Relaxed point defects in Mo3Zn3N (Fd-3m)

Each is one defect in a periodic cell, named by the atoms that it adds and removes. Nearby atoms may have rearranged, and its site needn't be the most stable one. Unless it was free, the lattice is the bulk crystal's, which may come from another functional.

One interstitial B atom (BMo48N16Zn48), relaxed in r2SCAN with the lattice free:
113
Lattice="0 0 -11.2739 11.274 -0.0001 0 0.0001 -11.274 0" pbc="T T T"
N 8.46 -8.463 -11.271
N 0.007 -5.642 -11.271
N 2.827 -2.83 -11.271
N 5.648 -0.01 -11.271
Zn 2.37 -10.826 -10.814
Zn 0.464 -8.92 -10.814
Zn 8.004 -5.186 -10.816
Zn 6.104 -3.286 -10.816
Mo 9.87 -7.052 -10.515
Mo 4.238 -1.421 -10.515
Mo 4.902 -9.873 -9.865
Mo 9.206 -9.873 -9.865
Mo 7.054 -7.71 -9.865
Mo 1.417 -6.388 -9.865
Mo 3.58 -4.236 -9.865
Mo 10.528 -4.236 -9.865
Mo 1.417 -2.085 -9.865
Mo 7.054 -0.762 -9.865
Mo 4.238 -7.052 -9.216
Mo 9.869 -1.421 -9.216
Zn 0.464 -10.826 -8.917
Zn 2.37 -8.92 -8.917
Zn 6.104 -5.186 -8.915
Zn 8.004 -3.286 -8.915
Zn 0.007 -8.463 -8.455
N 5.648 -8.463 -8.459
N 2.827 -5.642 -8.459
Zn 8.461 -5.644 -8.458
N 0.006 -2.83 -8.459
Zn 5.646 -2.829 -8.458
Zn 2.827 -0.009 -8.455
N 8.46 -0.01 -8.459
Zn 8.919 -8.002 -8
Zn 10.819 -6.101 -8
Zn 3.288 -2.371 -8
Zn 5.189 -0.471 -8
Mo 7.054 -9.873 -7.714
Mo 1.417 -4.236 -7.714
Mo 9.854 -10.522 -7.065
Mo 4.254 -9.225 -7.065
Mo 2.065 -7.036 -7.065
Mo 0.768 -1.436 -7.065
Mo 6.404 -7.051 -7.05
Mo 4.239 -4.886 -7.05
Mo 9.869 -3.586 -7.05
Mo 7.704 -1.421 -7.05
Mo 1.417 -9.873 -6.405
Mo 7.054 -4.236 -6.391
Zn 10.813 -7.996 -6.106
Zn 8.919 -6.101 -6.1
Zn 5.189 -2.371 -6.1
Zn 3.294 -0.477 -6.106
N 2.919 -8.371 -5.73
N 11.189 -0.101 -5.73
Zn 8.464 -8.464 -5.638
Zn 0.007 -5.646 -5.638
N 5.649 -5.641 -5.638
Zn 2.827 -2.826 -5.638
N 8.459 -2.831 -5.638
Zn 5.644 -0.009 -5.638
Zn 8.003 -10.826 -5.181
Zn 6.105 -8.92 -5.181
Zn 2.37 -5.185 -5.181
Zn 0.464 -3.287 -5.181
Mo 4.254 -7.036 -4.877
Mo 9.854 -1.436 -4.877
B 1.417 -9.873 -4.229
Mo 3.593 -9.873 -4.229
Mo 10.515 -9.874 -4.229
Mo 1.417 -7.697 -4.229
Mo 7.054 -6.388 -4.228
Mo 4.902 -4.236 -4.228
Mo 9.206 -4.236 -4.228
Mo 7.054 -2.084 -4.228
Mo 1.417 -0.776 -4.229
Mo 9.854 -7.037 -3.58
Mo 4.254 -1.436 -3.58
Zn 6.105 -10.826 -3.276
Zn 8.003 -8.921 -3.276
Zn 0.464 -5.185 -3.276
Zn 2.37 -3.287 -3.276
Zn 5.644 -8.464 -2.819
Zn 2.826 -5.646 -2.819
N 8.46 -5.643 -2.818
Zn 0.007 -2.826 -2.819
N 5.648 -2.83 -2.818
Zn 8.464 -0.009 -2.819
N 11.189 -8.372 -2.727
N 2.918 -0.101 -2.727
Zn 3.295 -7.996 -2.351
Zn 5.189 -6.101 -2.357
Zn 8.919 -2.371 -2.357
Zn 10.813 -0.477 -2.351
Mo 1.417 -9.873 -2.052
Mo 7.054 -4.236 -2.066
Mo 4.254 -10.522 -1.392
Mo 9.854 -9.225 -1.392
Mo 7.704 -7.052 -1.407
Mo 0.769 -7.036 -1.392
Mo 9.87 -4.886 -1.407
Mo 4.238 -3.587 -1.407
Mo 2.065 -1.436 -1.392
Mo 6.404 -1.42 -1.407
Mo 7.054 -9.873 -0.743
Mo 1.417 -4.236 -0.743
Zn 5.189 -8.002 -0.457
Zn 3.288 -6.101 -0.457
Zn 10.819 -2.371 -0.457
Zn 8.919 -0.471 -0.457
Zn 2.827 -8.464 -0.002
Zn 5.646 -5.644 0.001
Zn 8.461 -2.829 0.001
Zn 0.007 -0.009 -0.002
